Relaxed structures: Pnma Nb2C(201) on Fm-3m TaN(100)

1 cell of Nb2C(201) on 5 of TaN(100), with [010] along [011]; the film is strained by +5.0% and +0.5% in the plane and −1.8% along its normal. The learned potential PET-MAD placed the film on the substrate, for up to three pairs of terminations. DFT then relaxed up to 6 Å on each side of the interface, with the rest of the substrate held and the rest of the film rigid, and the same atoms of each slab alone.

The interface (16 C, 30 N, 32 Nb and 30 Ta atoms), relaxed in r2SCAN+rVV10:
108
Lattice="3.1032 0 0 0 15.5158 0 0 0 40.32" pbc="T T F"
N 2.826 3.003 6.999
N 2.826 6.106 6.999
N 2.826 9.209 6.999
N 2.826 12.312 6.999
N 2.826 15.415 6.999
Ta 1.272 1.448 7.361
Ta 1.272 4.551 7.361
Ta 1.272 7.654 7.361
Ta 1.272 10.757 7.361
Ta 1.272 13.86 7.361
Ta 2.865 3.025 9.286
Ta 2.865 6.128 9.286
Ta 2.865 9.231 9.286
Ta 2.865 12.334 9.286
Ta 2.865 15.437 9.286
N 1.314 1.476 9.537
N 1.314 4.58 9.537
N 1.314 7.683 9.537
N 1.314 10.786 9.537
N 1.314 13.889 9.537
N 2.802 3.011 11.541
N 2.802 6.114 11.541
N 2.802 9.217 11.541
N 2.802 12.32 11.541
N 2.802 15.423 11.541
Ta 1.259 1.462 11.752
Ta 1.259 4.565 11.752
Ta 1.259 7.668 11.752
Ta 1.259 10.771 11.752
Ta 1.259 13.874 11.752
Ta 0.009 0.089 13.695
Ta 0.048 3.162 13.723
Ta 0.059 6.175 13.719
Ta 0.05 9.193 13.719
N 1.561 10.767 13.861
Ta 3.076 12.376 13.898
N 1.539 14.009 13.856
N 1.57 1.622 14.009
N 1.591 7.689 14.049
N 1.588 4.668 14.125
N 3.074 15.416 15.921
N 3.082 9.271 15.965
Ta 1.501 10.86 16.01
Ta 1.507 13.811 15.966
N 3.081 3.12 16.08
N 3.074 6.249 16.051
Ta 1.518 1.488 16.191
N 3.064 12.351 16.212
Ta 1.518 4.691 16.329
Ta 1.505 7.749 16.306
Ta 3.088 0.13 18.125
N 1.535 10.8 18.076
N 1.533 13.954 18.127
Ta 3.099 2.902 18.324
Ta 3.095 6.002 18.31
N 1.538 7.716 18.298
N 1.544 1.509 18.461
N 1.546 4.434 18.539
Ta 3.085 12.376 18.602
Ta 3.089 9.59 19.158
Nb 1.54 14.563 20.304
Nb 1.54 7.278 20.418
C 1.539 9.473 20.627
Nb 1.545 4.217 20.695
C 3.089 13.116 20.699
Nb 1.538 11.678 21.041
Nb 3.096 1.568 21.831
Nb 3.091 9.19 22.12
C 3.097 3.858 22.22
C 1.542 15.487 22.268
Nb 3.098 6.057 22.691
Nb 3.093 13.974 22.734
Nb 1.546 3.6 23.725
Nb 1.544 11.285 23.85
C 1.546 5.866 24.176
C 3.095 9.759 24.246
Nb 1.544 0.577 24.403
Nb 1.544 8.206 24.531
Nb 3.098 13.487 25.582
Nb 3.098 5.676 25.671
C 3.096 0.3 25.934
C 1.545 11.937 25.906
Nb 3.096 2.585 26.293
Nb 3.096 10.427 26.293
Nb 1.546 0.11 27.432
Nb 1.544 7.777 27.434
C 1.546 2.4 27.791
C 3.097 6.274 27.819
Nb 1.546 4.722 28.139
Nb 1.544 12.531 28.054
Nb 3.097 9.98 29.201
Nb 3.099 2.172 29.295
C 1.545 8.418 29.497
C 3.096 12.294 29.536
Nb 3.098 6.913 29.896
Nb 3.097 14.567 29.935
Nb 1.542 4.306 30.999
Nb 1.546 12.087 31.059
C 3.093 2.791 31.419
C 1.548 14.367 31.424
Nb 1.543 8.997 31.644
Nb 1.546 1.199 31.737
Nb 3.097 6.574 32.782
Nb 0 14.093 32.828
C 3.094 8.904 33.024
C 1.543 5.126 33.166
Nb 3.089 10.959 33.263
Nb 3.096 3.614 33.355

The strained slab of Pnma Nb2C(201) alone (16 C and 32 Nb atoms), relaxed in r2SCAN+rVV10:
48
Lattice="3.1032 0 0 0 15.5158 0 0 0 26.88" pbc="T T F"
Nb 1.33 14.722 6.936
Nb 1.328 7.325 6.959
C 2.881 13.211 7.141
C 1.33 9.355 7.226
Nb 1.331 4.138 7.438
Nb 1.33 11.737 7.551
Nb 2.882 1.571 8.499
Nb 2.882 9.269 8.61
C 2.883 3.887 8.838
C 1.33 15.483 8.871
Nb 2.884 6.173 9.239
Nb 2.882 13.95 9.326
Nb 1.332 3.694 10.356
Nb 1.331 11.356 10.409
C 1.332 5.968 10.748
C 2.883 9.828 10.787
Nb 1.33 0.582 10.994
Nb 1.331 8.292 11.095
Nb 2.884 5.732 12.244
Nb 2.883 13.543 12.156
C 2.881 0.355 12.508
C 1.331 11.993 12.48
Nb 2.882 2.641 12.867
Nb 2.882 10.482 12.867
Nb 1.331 0.166 14.006
Nb 1.33 7.833 14.008
C 1.332 2.456 14.365
C 2.883 6.33 14.393
Nb 1.33 12.587 14.628
Nb 1.332 4.778 14.712
Nb 2.883 10.036 15.774
Nb 2.884 2.227 15.869
C 1.331 8.474 16.071
C 2.882 12.349 16.11
Nb 2.884 6.968 16.47
Nb 2.883 14.623 16.509
Nb 1.328 4.362 17.573
Nb 1.332 12.142 17.633
C 2.879 2.847 17.993
C 1.334 14.423 17.998
Nb 1.329 9.053 18.217
Nb 1.332 1.255 18.311
Nb 2.882 6.63 19.356
Nb 2.889 14.149 19.401
C 2.88 8.96 19.597
C 1.329 5.182 19.74
Nb 2.875 11.014 19.837
Nb 2.882 3.67 19.929

The interface (16 C, 30 N, 32 Nb and 30 Ta atoms), relaxed in r2SCAN+rVV10:
108
Lattice="3.1032 0 0 0 15.5158 0 0 0 40.32" pbc="T T F"
N 2.826 3.003 7.064
N 2.826 6.106 7.064
N 2.826 9.209 7.064
N 2.826 12.312 7.064
N 2.826 15.415 7.064
Ta 1.272 1.448 7.425
Ta 1.272 4.551 7.425
Ta 1.272 7.654 7.425
Ta 1.272 10.757 7.425
Ta 1.272 13.86 7.425
Ta 2.865 3.025 9.35
Ta 2.865 6.128 9.35
Ta 2.865 9.231 9.35
Ta 2.865 12.334 9.35
Ta 2.865 15.437 9.35
N 1.314 1.476 9.602
N 1.314 4.58 9.602
N 1.314 7.683 9.602
N 1.314 10.786 9.602
N 1.314 13.889 9.602
N 2.802 3.011 11.605
N 2.802 6.114 11.605
N 2.802 9.217 11.605
N 2.802 12.32 11.605
N 2.802 15.423 11.605
Ta 1.259 1.462 11.816
Ta 1.259 4.565 11.816
Ta 1.259 7.668 11.816
Ta 1.259 10.771 11.816
Ta 1.259 13.874 11.816
Ta 3.091 3.216 13.767
Ta 0.042 6.252 13.788
Ta 0.064 9.289 13.783
Ta 0.047 12.307 13.787
N 1.525 1.627 13.943
N 1.556 13.883 13.943
Ta 3.074 15.503 13.907
N 1.558 4.728 14.106
N 1.589 7.766 14.138
N 1.588 10.81 14.106
N 3.07 3.023 16.028
N 3.047 9.347 16.047
N 3.069 12.372 16.044
Ta 1.501 1.397 16.05
N 3.068 6.249 16.133
Ta 1.469 13.957 16.084
N 3.045 15.452 16.227
Ta 1.519 4.619 16.295
Ta 1.484 7.841 16.328
Ta 1.487 10.804 16.365
N 1.527 1.576 18.168
N 1.53 13.915 18.166
Ta 3.08 3.214 18.253
Ta 3.092 5.998 18.387
Ta 3.09 9.155 18.367
N 1.532 10.963 18.39
Ta 3.077 0 18.519
N 1.542 7.526 18.49
N 1.536 4.607 18.602
Ta 3.083 12.638 19.162
Nb 1.528 1.971 20.331
Nb 1.538 10.376 20.503
C 3.09 8.83 20.586
C 1.535 12.595 20.688
Nb 1.537 7.331 20.776
Nb 1.538 14.728 21.033
Nb 3.086 4.413 21.968
Nb 3.088 12.344 22.208
C 1.534 2.917 22.384
C 3.088 14.586 22.507
Nb 3.086 1.385 22.805
Nb 3.09 9.202 22.751
Nb 1.535 6.656 23.758
Nb 1.536 14.344 23.982
C 3.086 5.104 24.063
C 1.538 8.958 24.235
Nb 1.534 3.588 24.494
Nb 1.538 11.233 24.566
Nb 3.088 0.926 25.699
Nb 3.09 8.775 25.697
C 3.09 11.065 26.056
C 1.538 14.939 26.084
Nb 3.088 5.68 26.319
Nb 3.09 13.387 26.403
Nb 1.538 3.136 27.46
Nb 1.539 10.841 27.548
C 3.089 1.586 27.784
C 1.536 5.464 27.812
Nb 1.537 0.076 28.171
Nb 1.537 7.75 28.171
Nb 3.09 5.266 29.297
Nb 3.09 12.949 29.347
C 3.088 7.536 29.616
C 1.538 11.432 29.739
Nb 3.089 2.157 29.913
Nb 3.091 9.84 30.031
Nb 1.539 7.286 31.093
Nb 1.539 15.157 31.148
C 1.537 1.981 31.423
C 3.089 13.542 31.408
Nb 1.536 4.24 31.742
Nb 1.538 12.006 31.808
Nb 3.088 1.874 32.835
Nb 3.089 9.262 32.832
C 3.088 4.083 33.111
Nb 3.091 6.305 33.349
C 1.536 7.862 33.328
Nb 3.099 14.443 33.33

The strained slab of Pnma Nb2C(201) alone (16 C and 32 Nb atoms), relaxed in r2SCAN+rVV10:
48
Lattice="3.1032 0 0 0 15.5158 0 0 0 25.92" pbc="T T F"
Nb 1.333 10.101 6.417
Nb 1.088 2.071 6.504
C 2.879 8.555 6.513
C 1.336 12.275 6.728
Nb 1.323 7.135 7.047
Nb 1.368 14.477 7.017
Nb 2.858 4.291 8.068
Nb 2.897 12.146 8.115
C 1.319 2.783 8.479
C 2.912 14.404 8.454
Nb 2.913 1.225 8.801
Nb 2.887 9.134 8.761
Nb 1.337 6.553 9.811
Nb 1.35 14.197 9.96
C 2.884 4.975 10.143
C 1.337 8.873 10.251
Nb 1.337 3.441 10.541
Nb 1.338 11.126 10.599
Nb 2.888 0.8 11.722
Nb 2.889 8.649 11.72
C 2.889 10.939 12.079
C 1.337 14.813 12.107
Nb 2.888 5.554 12.342
Nb 2.89 13.261 12.426
Nb 1.338 3.01 13.483
Nb 1.339 10.715 13.571
C 2.889 1.46 13.807
C 1.336 5.338 13.835
Nb 1.336 7.624 14.194
Nb 1.337 15.465 14.194
Nb 2.889 5.14 15.32
Nb 2.89 12.823 15.37
C 2.888 7.41 15.639
C 1.337 11.306 15.762
Nb 2.889 2.031 15.936
Nb 2.891 9.714 16.054
Nb 1.338 7.16 17.116
Nb 1.339 15.031 17.171
C 1.337 1.855 17.446
C 2.889 13.416 17.431
Nb 1.336 4.114 17.765
Nb 1.338 11.88 17.831
Nb 2.887 1.748 18.858
Nb 2.889 9.136 18.855
C 2.887 3.957 19.134
Nb 2.89 6.179 19.372
C 1.336 7.735 19.351
Nb 2.899 14.317 19.353
